Relaxed structures: RbIF

In RbIF, every I atom was replaced by Cl or Br. Each began in the structure of RbIF, and the atoms and the lattice relaxed within its symmetry.

RbIF (I4/mmm), relaxed in LDA (Quantum ESPRESSO):
{"group": "I4/mmm", "cell": {"a": 4.018, "c": 20.357}, "sites": [["F", "4e", 0, 0, 0.3086], ["I", "4e", 0, 0, 0.4329], ["Rb", "4e", 0, 0, 0.1785]]}

RbIF (I4/mmm), relaxed in MS-PBEl (VASP):
{"group": "I4/mmm", "cell": {"a": 4.391, "c": 21.007}, "sites": [["F", "4e", 0, 0, 0.3103], ["I", "4e", 0, 0, 0.4343], ["Rb", "4e", 0, 0, 0.1775]]}

RbIF (I4/mmm), relaxed in AM05 (SIESTA):
{"group": "I4/mmm", "cell": {"a": 4.227, "c": 20.839}, "sites": [["F", "4e", 0, 0, 0.3095], ["I", "4e", 0, 0, 0.4332], ["Rb", "4e", 0, 0, 0.1778]]}

RbClF (I4/mmm), relaxed in MS-PBEl (VASP):
{"group": "I4/mmm", "cell": {"a": 4.136, "c": 19.146}, "sites": [["Cl", "4e", 0, 0, 0.4454], ["F", "4e", 0, 0, 0.3174], ["Rb", "4e", 0, 0, 0.1689]]}

RbBrF (I4/mmm), relaxed in LDA (Quantum ESPRESSO):
{"group": "I4/mmm", "cell": {"a": 3.901, "c": 19.017}, "sites": [["Br", "4e", 0, 0, 0.4375], ["F", "4e", 0, 0, 0.3118], ["Rb", "4e", 0, 0, 0.1716]]}

RbBrF (I4/mmm), relaxed in MS-PBEl (VASP):
{"group": "I4/mmm", "cell": {"a": 4.22, "c": 19.901}, "sites": [["Br", "4e", 0, 0, 0.4399], ["F", "4e", 0, 0, 0.3143], ["Rb", "4e", 0, 0, 0.1721]]}

RbBrF (I4/mmm), relaxed in AM05 (SIESTA):
{"group": "I4/mmm", "cell": {"a": 4.096, "c": 19.526}, "sites": [["Br", "4e", 0, 0, 0.4382], ["F", "4e", 0, 0, 0.3133], ["Rb", "4e", 0, 0, 0.1711]]}

RbBrF (I4/mmm), held on the lattice of RbIF, relaxed in HSE06 (our DFT code):
{"group": "I4/mmm", "cell": {"a": 4.228, "c": 21.008}, "sites": [["Br", "4e", 0, 0, 0.4443], ["F", "4e", 0, 0, 0.3161], ["Rb", "4e", 0, 0, 0.1784]]}

RbBrF (I4/mmm), held on the lattice of RbIF, relaxed in PBEsol (our DFT code):
{"group": "I4/mmm", "cell": {"a": 4.155, "c": 20.629}, "sites": [["Br", "4e", 0, 0, 0.4418], ["F", "4e", 0, 0, 0.3183], ["Rb", "4e", 0, 0, 0.1729]]}

RbBrF (I4/mmm), held on the lattice of RbIF, relaxed in r2SCAN (our DFT code):
{"group": "I4/mmm", "cell": {"a": 4.177, "c": 20.976}, "sites": [["Br", "4e", 0, 0, 0.443], ["F", "4e", 0, 0, 0.3168], ["Rb", "4e", 0, 0, 0.1757]]}

RbBrF (I4/mmm), held on the lattice of RbIF, relaxed in MS-PBEl (VASP):
{"group": "I4/mmm", "cell": {"a": 4.391, "c": 21.009}, "sites": [["Br", "4e", 0, 0, 0.4428], ["F", "4e", 0, 0, 0.3172], ["Rb", "4e", 0, 0, 0.1748]]}
